Relaxed structures from a DFT study of a free-standing (210) film of 5 cation layers cut from antipolar orthorhombic (Pbca) HfO2; indexed on a 10.0 × 5.2 × 5.0 Å cell, bare

They can include metastable forms, forms that only their symmetry keeps from distorting, and reference structures, such as a clean host or a free molecule. Many lattices were held, and may come from another functional. Learned potentials proposed many of the starting structures, and made any amorphous part.

A film (20 Hf and 40 O atoms), relaxed in r2SCAN+rVV10:
60
Lattice="5.0416 0 0 0 14.4336 0 0 0 22.3" pbc="T T F"
O 3.918 2.423 7.006
O 3.583 9.46 7.061
Hf 3.427 0.618 7.824
O 0.259 12.529 7.828
Hf 3.975 7.655 7.885
Hf 3.815 4.147 8.001
O 0.04 5.738 7.992
O 2.615 5.811 7.996
Hf 3.823 11.235 7.978
O 2.781 13.055 8.05
O 1.672 1.284 8.118
O 0.733 8.367 8.212
O 4.32 0.971 9.524
O 2.551 3.563 9.541
O 0.058 3.667 9.503
O 2.459 10.849 9.479
Hf 1.333 5.443 9.635
O 3.22 8.168 9.613
O 4.987 10.692 9.609
Hf 1.245 12.593 9.583
Hf 1.231 1.907 9.976
Hf 1.266 9.076 9.972
O 1.86 14.387 10.404
O 0.665 7.136 10.521
O 3.2 5.679 10.744
O 4.411 12.891 10.676
Hf 3.841 3.759 11.294
Hf 3.722 10.946 11.29
Hf 3.714 0.23 11.417
Hf 3.842 7.479 11.499
O 2.525 2.091 11.641
O 5.022 1.938 11.745
O 0.631 4.741 11.692
O 0 9.283 11.702
O 1.926 11.983 11.676
O 2.536 9.174 11.799
O 3.101 4.276 13.11
O 2.535 7.017 13.121
O 4.467 11.502 13.092
O 5.025 14.235 13.07
O 5.034 7.078 13.228
O 2.529 14.31 13.161
Hf 1.257 1.578 13.514
Hf 1.264 8.797 13.55
Hf 1.219 5.36 13.594
Hf 1.301 12.584 13.561
O 0.562 3.427 14.049
O 1.949 10.654 14.062
O 3.021 1.908 14.733
O 4.532 9.135 14.755
Hf 3.903 14.359 14.799
Hf 3.773 3.829 14.884
Hf 3.657 7.135 14.854
Hf 3.791 11.062 14.871
O 0.485 0.973 15.249
O 4.947 5.538 15.217
O 2.613 12.781 15.176
O 2.507 5.347 15.29
O 2.037 8.187 15.294
O 0.011 12.583 15.267

A film (20 Hf and 40 O atoms), relaxed in r2SCAN+rVV10:
60
Lattice="5.0416 0 0 0 14.4336 0 0 0 22.2" pbc="T T F"
O 4.019 2.28 7.008
O 3.544 9.497 7.008
Hf 3.611 0.421 7.784
Hf 3.954 7.638 7.784
Hf 3.842 4.069 7.912
O 0.032 5.706 7.909
O 2.625 5.756 7.887
Hf 3.722 11.286 7.912
O 2.49 12.922 7.909
O 4.939 12.973 7.887
O 1.817 1.142 8.098
O 0.705 8.36 8.098
O 2.579 3.538 9.448
O 0.091 3.629 9.413
O 2.432 10.846 9.414
O 4.986 10.755 9.448
O 4.372 0.932 9.504
Hf 1.348 5.42 9.53
O 3.193 8.149 9.504
Hf 1.175 12.636 9.53
Hf 1.277 1.855 9.86
Hf 1.246 9.072 9.861
O 0.662 7.127 10.404
O 1.861 14.344 10.405
O 3.209 5.663 10.647
O 4.356 12.88 10.648
Hf 3.867 3.735 11.202
Hf 3.698 10.952 11.202
Hf 3.728 0.247 11.389
Hf 3.837 7.463 11.389
O 2.544 2.075 11.556
O 0.642 4.737 11.598
O 5.021 9.292 11.556
O 1.881 11.954 11.598
O 0.005 1.94 11.694
O 2.518 9.157 11.694
O 3.116 4.266 13.013
O 2.539 7.007 13.017
O 4.45 11.483 13.013
O 5.027 14.224 13.017
O 5.037 7.079 13.113
O 2.529 14.296 13.113
Hf 1.26 1.571 13.448
Hf 1.264 8.788 13.448
Hf 1.228 5.353 13.491
Hf 1.296 12.57 13.492
O 0.58 3.424 13.977
O 1.944 10.641 13.977
O 3.032 1.905 14.656
Hf 3.663 7.129 14.745
O 4.534 9.121 14.656
Hf 3.903 14.346 14.745
Hf 3.782 3.828 14.791
Hf 3.784 11.044 14.791
O 4.956 5.544 15.112
O 2.61 12.76 15.112
O 0.486 0.964 15.185
O 2.516 5.346 15.192
O 2.038 8.181 15.185
O 0.008 12.563 15.192

A film (20 Hf and 40 O atoms), relaxed in r2SCAN+rVV10:
60
Lattice="5.0416 0 0 0 14.4336 0 0 0 22.4" pbc="T T F"
O 3.835 2.619 7.007
O 3.729 9.836 7.008
O 4.376 6.099 7.53
O 3.19 13.316 7.531
Hf 3.417 0.838 7.829
Hf 4.149 8.055 7.829
Hf 3.649 4.302 8.012
Hf 3.917 11.518 8.013
O 1.913 5.236 8.059
O 0.611 12.453 8.059
O 1.599 1.335 8.199
O 0.925 8.553 8.199
O 4.277 1.028 9.623
O 5.025 3.779 9.568
O 3.289 8.244 9.623
O 2.541 10.996 9.569
O 2.552 3.49 9.773
O 5.014 10.707 9.773
Hf 1.345 5.37 9.918
Hf 1.18 12.587 9.918
Hf 1.191 1.936 10.038
Hf 1.334 9.152 10.038
O 0.658 7.197 10.49
O 1.867 14.414 10.49
O 3.209 5.69 10.793
O 4.357 12.907 10.792
Hf 3.829 3.707 11.4
Hf 3.737 10.924 11.4
Hf 3.695 0.292 11.525
Hf 3.871 7.509 11.525
O 2.496 2.064 11.815
O 0.613 4.732 11.848
O 0.029 9.28 11.815
O 1.911 11.949 11.848
O 5.009 1.967 11.852
O 2.557 9.184 11.852
O 3.097 4.294 13.207
O 2.544 7.034 13.171
O 4.469 11.511 13.207
O 5.022 14.251 13.171
O 5.04 7.079 13.282
O 2.526 14.296 13.282
Hf 1.26 1.583 13.624
Hf 1.265 8.8 13.624
Hf 1.225 5.377 13.722
Hf 1.3 12.594 13.722
O 0.573 3.429 14.187
O 1.952 10.646 14.187
O 3.033 1.912 14.841
O 4.533 9.129 14.841
Hf 3.662 7.148 14.913
Hf 3.904 14.365 14.914
Hf 3.771 3.84 14.979
Hf 3.795 11.057 14.98
O 4.942 5.561 15.313
O 2.624 12.778 15.313
O 0.501 0.945 15.364
O 2.513 5.362 15.393
O 2.024 8.163 15.364
O 0.012 12.579 15.393

A film (20 Hf and 40 O atoms), relaxed in r2SCAN+rVV10:
60
Lattice="5.0416 0 0 0 14.4336 0 0 0 22.4" pbc="T T F"
O 3.47 9.743 7.025
O 4.133 2.307 7.189
O 3.323 5.989 7.532
Hf 3.879 7.91 7.772
Hf 3.66 0.486 7.945
Hf 4.051 4.135 8.014
O 4.954 13.061 8.043
O 0.701 5.163 8.069
Hf 3.713 11.42 8.063
O 2.485 13.013 8.091
O 0.691 8.371 8.158
O 1.858 1.192 8.256
O 2.626 3.569 9.595
O 3.174 8.203 9.586
O 4.979 10.78 9.574
O 2.421 10.89 9.554
O 4.388 0.933 9.697
O 0.065 3.546 9.738
Hf 1.177 12.671 9.704
Hf 1.35 5.298 9.926
Hf 1.297 1.869 10.005
Hf 1.231 9.082 9.954
O 0.654 7.147 10.511
O 1.86 14.359 10.587
O 3.261 5.668 10.753
O 4.354 12.888 10.804
Hf 3.688 10.963 11.336
Hf 3.848 3.673 11.385
Hf 3.833 7.494 11.49
Hf 3.726 0.248 11.566
O 2.524 2.082 11.731
O 5.012 9.304 11.671
O 0.644 4.744 11.823
O 2.502 9.17 11.801
O 1.883 11.974 11.757
O 5.026 1.936 11.926
O 2.537 7.02 13.134
O 3.116 4.294 13.195
O 5.027 7.09 13.236
O 4.447 11.477 13.158
O 5.015 14.21 13.197
O 2.517 14.311 13.293
Hf 1.247 1.577 13.641
Hf 1.256 8.796 13.558
Hf 1.231 5.384 13.712
Hf 1.288 12.573 13.651
O 1.94 10.64 14.115
O 0.589 3.446 14.189
O 3.034 1.92 14.835
O 4.529 9.126 14.794
Hf 3.664 7.159 14.873
Hf 3.777 11.043 14.935
Hf 3.892 14.343 14.921
Hf 3.777 3.845 14.966
O 4.945 5.584 15.29
O 2.016 8.18 15.298
O 2.601 12.754 15.272
O 0.479 0.958 15.369
O 2.519 5.376 15.375
O 5.04 12.556 15.353
